Relaxed structures from a DFT study of the etch step (*O)2Si(OH)2 + HF(g) + HF(g) → (*O)2SiF(OH) + HF(g) + H2O(g) (HF replacing OH, with a second HF as the proton's relay) on amorphous SiO2 with 4.1 OH per nm²

They can include metastable forms and reference structures, such as a clean host or a free molecule. Learned potentials proposed many of the starting structures, and made any amorphous part.

A slab (F2H14O60Si29), relaxed in r2SCAN+rVV10 with the first 34 atoms held:
105
Lattice="12.0481 0 0 -0.1842 12.0409 0 0 0 25" pbc="T T F"
H 6.495 8.504 6
H 1.397 2.37 6.221
H 5.891 4.253 6.189
H 11.44 11.547 6.235
O 0.269 11.591 6.618
O 0.771 2.226 6.933
O 8.161 3.645 7.092
H 10.633 4.226 7.212
Si 6.606 3.958 7.436
Si 6.571 8.685 7.449
Si 0.771 0.764 7.654
O 7.192 10.182 7.744
H 2.94 4.14 7.884
Si 9.444 3.98 8.027
O 5.941 2.668 8.148
O 7.549 7.546 8.092
O 5.076 8.57 8.086
O 2.237 0.405 8.21
O 6.488 5.182 8.481
O 9.145 0.083 8.704
O 11.695 0.874 8.784
O 9.067 5.368 8.81
O 3.884 10.753 8.875
O 9.703 2.679 8.951
Si 7.654 6.183 8.968
Si 7.948 10.878 9.001
Si 3.326 0.06 9.347
Si 10.2 1.178 9.301
Si 4.285 9.267 9.312
O 8.806 9.659 9.647
O 2.968 8.441 9.835
O 6.863 11.426 10.101
O 5.329 9.28 10.562
O 2.308 11.819 10.685
Si 3.014 4.292 9.329
O 3.018 5.89 9.456
O 4.473 1.163 9.66
Si 5.367 2.514 9.669
O 4.381 3.744 9.989
O 1.802 3.593 10.152
O 7.31 6.417 10.54
Si 2.854 7.018 10.567
O 6.535 2.635 10.801
O 10.356 1.097 10.903
Si 9.201 9.472 11.213
O 1.411 6.776 11.274
O 10.698 9.964 11.489
O 11.733 3.277 11.571
O 4.135 7.031 11.576
Si 1.302 3.306 11.669
O 8.992 7.955 11.711
Si 7.113 11.485 11.711
O 9.052 3.18 11.783
Si 10.458 2.354 11.929
Si 4.947 8.412 11.91
O 7.96 0.865 12.024
Si 7.613 2.437 12.001
Si 7.638 7.101 11.959
Si 2.003 0.278 12.138
O 8.187 10.359 12.091
O 1.946 1.91 12.215
O 0.335 11.762 12.354
O 6.393 8.012 12.502
O 1.721 4.563 12.642
Si 1.206 6.109 12.742
O 5.874 11.316 12.742
O 3.953 9.265 12.844
Si 11.429 10.554 12.804
O 7.899 6.092 13.201
O 2.755 11.629 13.269
O 10.725 1.816 13.421
O 11.746 6.102 13.36
O 0.231 9.293 13.367
O 7.13 2.772 13.51
O 1.986 7.168 13.708
O 10.372 11.209 13.852
Si 3.36 10.287 13.955
Si 1.186 8.444 14.367
Si 5.945 11.308 14.395
Si 10.291 0.664 14.471
Si 8.276 6.525 14.719
O 9.754 7.193 14.724
O 8.722 0.912 14.772
Si 11.233 6.581 14.841
Si 7.394 1.862 14.858
H 7.089 8.483 14.935
O 2.286 9.496 14.885
O 7.117 10.3 14.892
O 4.559 10.695 14.931
O 6.212 0.763 14.96
H 7.934 10.652 15.283
O 7.245 7.616 15.37
O 0.188 7.722 15.432
O 8.28 5.25 15.72
O 11.201 0.891 15.787
O 11.079 5.307 15.847
H 11.774 4.652 15.943
H 7.516 3.736 16.042
H 9.172 5.022 16.031
O 7.377 2.781 16.162
H 11.036 0.285 16.515
F 9.253 10.626 16.593
H 7.774 8.14 16.7
H 8.914 9.827 17.007
F 8.222 8.553 17.466

A slab (F2H14O60Si29), relaxed in r2SCAN+rVV10 with the first 34 atoms held:
105
Lattice="12.0481 0 0 -0.1842 12.0409 0 0 0 25" pbc="T T F"
H 6.495 8.504 6
H 1.397 2.37 6.221
H 5.891 4.253 6.189
H 11.44 11.547 6.235
O 0.269 11.591 6.618
O 0.771 2.226 6.933
O 8.161 3.645 7.092
H 10.633 4.226 7.212
Si 6.606 3.958 7.436
Si 6.571 8.685 7.449
Si 0.771 0.764 7.654
O 7.192 10.182 7.744
H 2.94 4.14 7.884
Si 9.444 3.98 8.027
O 5.941 2.668 8.148
O 7.549 7.546 8.092
O 5.076 8.57 8.086
O 2.237 0.405 8.21
O 6.488 5.182 8.481
O 9.145 0.083 8.704
O 11.695 0.874 8.784
O 9.067 5.368 8.81
O 3.884 10.753 8.875
O 9.703 2.679 8.951
Si 7.654 6.183 8.968
Si 7.948 10.878 9.001
Si 3.326 0.06 9.347
Si 10.2 1.178 9.301
Si 4.285 9.267 9.312
O 8.806 9.659 9.647
O 2.968 8.441 9.835
O 6.863 11.426 10.101
O 5.329 9.28 10.562
O 2.308 11.819 10.685
Si 3.01 4.293 9.332
O 2.992 5.889 9.473
O 4.471 1.166 9.661
Si 5.366 2.517 9.671
O 4.385 3.751 9.985
O 1.806 3.58 10.153
O 7.306 6.425 10.534
Si 2.842 7.023 10.582
O 6.529 2.629 10.813
O 10.354 1.095 10.901
Si 9.207 9.476 11.212
O 1.41 6.791 11.313
O 10.699 9.978 11.492
O 11.737 3.276 11.566
O 4.135 7.032 11.578
Si 1.307 3.306 11.674
O 8.993 7.961 11.708
Si 7.115 11.489 11.705
O 9.05 3.181 11.777
Si 10.459 2.358 11.921
Si 4.95 8.411 11.911
O 7.966 0.863 12.032
Si 7.615 2.436 12.01
Si 7.639 7.105 11.951
Si 2.017 0.281 12.144
O 8.194 10.367 12.099
O 1.955 1.911 12.22
O 0.344 11.774 12.369
O 6.398 8.015 12.5
O 1.724 4.564 12.642
O 5.878 11.312 12.732
Si 1.202 6.105 12.779
O 3.957 9.265 12.846
Si 11.449 10.553 12.803
O 7.904 6.075 13.168
O 0.264 9.296 13.336
O 2.778 11.632 13.271
O 10.722 1.809 13.406
O 11.746 6.088 13.405
O 7.151 2.755 13.528
O 1.982 7.165 13.747
O 10.386 11.191 13.871
Si 3.374 10.286 13.961
Si 1.191 8.459 14.378
Si 5.966 11.271 14.383
Si 10.33 0.658 14.473
H 8.046 10.464 14.616
Si 8.295 6.479 14.689
O 9.739 7.215 14.685
O 8.772 0.915 14.811
Si 7.418 1.838 14.873
Si 11.229 6.611 14.87
O 2.293 9.51 14.891
O 7.141 10.238 14.862
O 4.589 10.667 14.937
O 6.257 0.719 14.956
H 7.081 8.389 15.079
O 7.213 7.475 15.406
O 0.154 7.794 15.435
O 8.367 5.16 15.629
O 11.277 0.73 15.775
H 9.279 4.933 15.881
O 11.179 5.345 15.89
H 7.548 3.697 16.066
O 7.379 2.746 16.183
H 11.259 1.511 16.331
H 11.021 5.605 16.817
H 7.559 7.557 16.912
F 7.903 7.574 17.82
H 9.206 6.776 18.033
F 10.02 6.284 18.126

A slab (F2H14O60Si29), relaxed in r2SCAN+rVV10 with the first 34 atoms held:
105
Lattice="12.0481 0 0 -0.1842 12.0409 0 0 0 25" pbc="T T F"
H 6.495 8.504 6
H 1.397 2.37 6.221
H 5.891 4.253 6.189
H 11.44 11.547 6.235
O 0.269 11.591 6.618
O 0.771 2.226 6.933
O 8.161 3.645 7.092
H 10.633 4.226 7.212
Si 6.606 3.958 7.436
Si 6.571 8.685 7.449
Si 0.771 0.764 7.654
O 7.192 10.182 7.744
H 2.94 4.14 7.884
Si 9.444 3.98 8.027
O 5.941 2.668 8.148
O 7.549 7.546 8.092
O 5.076 8.57 8.086
O 2.237 0.405 8.21
O 6.488 5.182 8.481
O 9.145 0.083 8.704
O 11.695 0.874 8.784
O 9.067 5.368 8.81
O 3.884 10.753 8.875
O 9.703 2.679 8.951
Si 7.654 6.183 8.968
Si 7.948 10.878 9.001
Si 3.326 0.06 9.347
Si 10.2 1.178 9.301
Si 4.285 9.267 9.312
O 8.806 9.659 9.647
O 2.968 8.441 9.835
O 6.863 11.426 10.101
O 5.329 9.28 10.562
O 2.308 11.819 10.685
Si 3.009 4.295 9.331
O 2.994 5.891 9.469
O 4.471 1.166 9.661
Si 5.364 2.518 9.669
O 4.383 3.752 9.984
O 1.805 3.582 10.153
O 7.32 6.418 10.541
Si 2.841 7.022 10.58
O 6.528 2.633 10.809
O 10.355 1.097 10.901
Si 9.202 9.478 11.215
O 1.407 6.792 11.305
O 10.694 9.984 11.493
O 11.738 3.277 11.563
O 4.133 7.031 11.577
Si 1.307 3.31 11.673
O 8.994 7.965 11.721
Si 7.113 11.495 11.703
O 9.05 3.189 11.758
Si 10.456 2.364 11.914
Si 4.949 8.409 11.909
O 7.967 0.869 12.024
Si 7.619 2.442 11.999
Si 7.642 7.101 11.961
Si 2.015 0.284 12.142
O 8.188 10.37 12.099
O 1.958 1.915 12.219
O 0.338 11.784 12.364
O 6.397 8.012 12.495
O 1.719 4.569 12.641
O 5.869 11.33 12.724
Si 1.194 6.11 12.772
O 3.959 9.266 12.845
Si 11.45 10.559 12.801
O 7.904 6.089 13.199
O 0.271 9.305 13.33
O 2.771 11.631 13.271
O 10.705 1.819 13.404
O 11.735 6.106 13.389
O 7.165 2.767 13.519
O 1.977 7.166 13.741
O 10.392 11.195 13.876
Si 3.369 10.284 13.959
Si 1.185 8.458 14.375
Si 5.95 11.305 14.374
Si 10.324 0.664 14.466
Si 8.256 6.528 14.72
H 8.053 10.612 14.695
O 8.755 0.883 14.793
O 9.745 7.154 14.775
O 6.233 0.754 14.942
Si 7.424 1.844 14.859
Si 11.249 6.573 14.885
O 2.293 9.505 14.891
O 7.153 10.307 14.861
O 4.586 10.675 14.931
H 7.171 8.57 15.006
O 7.233 7.649 15.348
O 0.148 7.796 15.428
O 8.146 5.244 15.699
O 11.261 0.753 15.775
O 11.341 5.284 15.855
H 7.537 3.713 15.997
O 7.424 2.758 16.163
H 11.28 1.57 16.277
H 8.651 5.343 16.527
H 11.105 5.431 16.777
H 7.403 7.752 16.822
F 7.646 7.753 17.78
F 9.423 6.085 17.92
H 8.763 6.792 17.981

A slab (F2H14O60Si29), relaxed in r2SCAN+rVV10 with the first 34 atoms held:
105
Lattice="12.0481 0 0 -0.1842 12.0409 0 0 0 25" pbc="T T F"
H 6.495 8.504 6
H 1.397 2.37 6.221
H 5.891 4.253 6.189
H 11.44 11.547 6.235
O 0.269 11.591 6.618
O 0.771 2.226 6.933
O 8.161 3.645 7.092
H 10.633 4.226 7.212
Si 6.606 3.958 7.436
Si 6.571 8.685 7.449
Si 0.771 0.764 7.654
O 7.192 10.182 7.744
H 2.94 4.14 7.884
Si 9.444 3.98 8.027
O 5.941 2.668 8.148
O 7.549 7.546 8.092
O 5.076 8.57 8.086
O 2.237 0.405 8.21
O 6.488 5.182 8.481
O 9.145 0.083 8.704
O 11.695 0.874 8.784
O 9.067 5.368 8.81
O 3.884 10.753 8.875
O 9.703 2.679 8.951
Si 7.654 6.183 8.968
Si 7.948 10.878 9.001
Si 3.326 0.06 9.347
Si 10.2 1.178 9.301
Si 4.285 9.267 9.312
O 8.806 9.659 9.647
O 2.968 8.441 9.835
O 6.863 11.426 10.101
O 5.329 9.28 10.562
O 2.308 11.819 10.685
Si 3.019 4.301 9.332
O 3.025 5.895 9.47
O 4.474 1.163 9.663
Si 5.364 2.514 9.661
O 4.386 3.744 9.992
O 1.808 3.603 10.156
O 7.312 6.454 10.522
Si 2.852 7.025 10.582
O 6.558 2.632 10.772
O 10.331 1.068 10.9
Si 9.194 9.479 11.218
O 1.407 6.789 11.283
O 11.74 3.242 11.546
O 10.674 10.02 11.497
O 4.129 7.042 11.592
Si 1.31 3.316 11.673
O 9.013 7.962 11.725
Si 7.097 11.477 11.715
O 9.071 3.157 11.839
Si 10.488 2.308 11.924
Si 4.968 8.409 11.925
Si 7.603 2.426 11.987
Si 7.662 7.097 11.958
Si 2.002 0.291 12.134
O 7.947 0.861 12.057
O 8.168 10.355 12.088
O 1.974 1.926 12.215
O 0.309 11.83 12.34
O 6.406 7.97 12.515
O 1.677 4.581 12.648
O 5.857 11.332 12.742
Si 1.16 6.131 12.753
Si 11.419 10.609 12.802
O 3.989 9.269 12.876
O 7.963 5.96 13.053
O 11.691 6.163 13.339
O 0.262 9.37 13.329
O 2.73 11.617 13.266
O 10.747 1.797 13.417
O 7.078 2.815 13.474
H 9.369 3.871 13.58
O 1.934 7.188 13.73
O 10.386 11.245 13.899
Si 3.362 10.29 13.969
Si 1.146 8.482 14.361
Si 5.946 11.313 14.397
Si 10.277 0.695 14.512
O 9.382 4.258 14.467
Si 8.612 5.691 14.503
O 8.747 1.106 14.844
Si 7.348 1.915 14.817
O 7.193 10.407 14.806
O 6.199 0.799 14.937
Si 11.292 6.517 14.911
O 9.693 6.826 14.912
O 2.275 9.506 14.893
O 4.537 10.757 14.952
O 0.075 7.837 15.395
H 11.283 4.473 15.749
O 7.469 5.632 15.672
H 7.363 10.154 15.734
O 11.106 0.891 15.884
H 7.214 4.71 15.899
O 11.715 5.319 15.906
H 11.747 0.23 16.146
O 7.185 2.972 16.055
H 7.172 6.626 16.722
H 7.082 2.599 16.934
F 7.643 9.621 17.287
F 6.958 7.253 17.446
H 7.399 8.697 17.354

A slab (FH11O59Si29), relaxed in r2SCAN+rVV10 with the first 34 atoms held:
100
Lattice="12.0481 0 0 -0.1842 12.0409 0 0 0 25" pbc="T T F"
H 6.495 8.504 6
H 1.397 2.37 6.221
H 5.891 4.253 6.189
H 11.44 11.547 6.235
O 0.269 11.591 6.618
O 0.771 2.226 6.933
O 8.161 3.645 7.092
H 10.633 4.226 7.212
Si 6.606 3.958 7.436
Si 6.571 8.685 7.449
Si 0.771 0.764 7.654
O 7.192 10.182 7.744
H 2.94 4.14 7.884
Si 9.444 3.98 8.027
O 5.941 2.668 8.148
O 7.549 7.546 8.092
O 5.076 8.57 8.086
O 2.237 0.405 8.21
O 6.488 5.182 8.481
O 9.145 0.083 8.704
O 11.695 0.874 8.784
O 9.067 5.368 8.81
O 3.884 10.753 8.875
O 9.703 2.679 8.951
Si 7.654 6.183 8.968
Si 7.948 10.878 9.001
Si 3.326 0.06 9.347
Si 10.2 1.178 9.301
Si 4.285 9.267 9.312
O 8.806 9.659 9.647
O 2.968 8.441 9.835
O 6.863 11.426 10.101
O 5.329 9.28 10.562
O 2.308 11.819 10.685
Si 3.022 4.301 9.331
O 3.024 5.895 9.467
O 4.475 1.163 9.661
Si 5.367 2.513 9.666
O 4.391 3.747 9.99
O 1.813 3.601 10.154
O 7.311 6.458 10.52
Si 2.851 7.024 10.581
O 6.555 2.625 10.786
O 10.337 1.077 10.9
Si 9.192 9.482 11.219
O 1.408 6.789 11.283
O 11.74 3.259 11.534
O 10.667 10.025 11.501
O 4.133 7.039 11.587
Si 1.312 3.317 11.671
O 9.005 7.969 11.736
Si 7.088 11.488 11.708
O 9.066 3.161 11.846
Si 10.489 2.325 11.917
Si 4.962 8.408 11.924
O 7.963 0.855 12.042
Si 7.601 2.42 12.006
Si 7.654 7.098 11.955
Si 2.006 0.289 12.14
O 8.153 10.35 12.106
O 1.967 1.924 12.212
O 0.315 11.822 12.353
O 6.404 7.975 12.517
O 1.685 4.581 12.644
O 5.845 11.341 12.724
Si 1.166 6.13 12.754
Si 11.416 10.611 12.811
O 3.981 9.268 12.867
O 7.959 5.96 13.049
O 11.699 6.152 13.348
O 0.237 9.363 13.346
O 2.745 11.619 13.264
O 10.764 1.817 13.41
O 7.095 2.79 13.497
H 9.321 3.823 13.648
O 1.934 7.193 13.727
O 10.344 11.247 13.875
Si 3.367 10.289 13.97
H 7.92 10.257 14.3
Si 1.145 8.484 14.368
Si 5.949 11.313 14.386
Si 10.291 0.715 14.495
O 9.366 4.267 14.506
Si 8.621 5.707 14.49
O 8.747 1.043 14.818
O 6.21 0.78 14.933
Si 7.36 1.905 14.873
Si 11.309 6.504 14.922
O 9.709 6.82 14.917
O 2.275 9.508 14.888
O 7.154 10.361 14.872
O 4.558 10.728 14.945
O 0.086 7.826 15.408
F 7.479 5.675 15.584
O 11.244 0.942 15.778
H 11.3 4.459 15.774
O 11.726 5.309 15.918
H 7.287 3.775 16.124
O 7.246 2.818 16.182
H 11.106 0.43 16.576
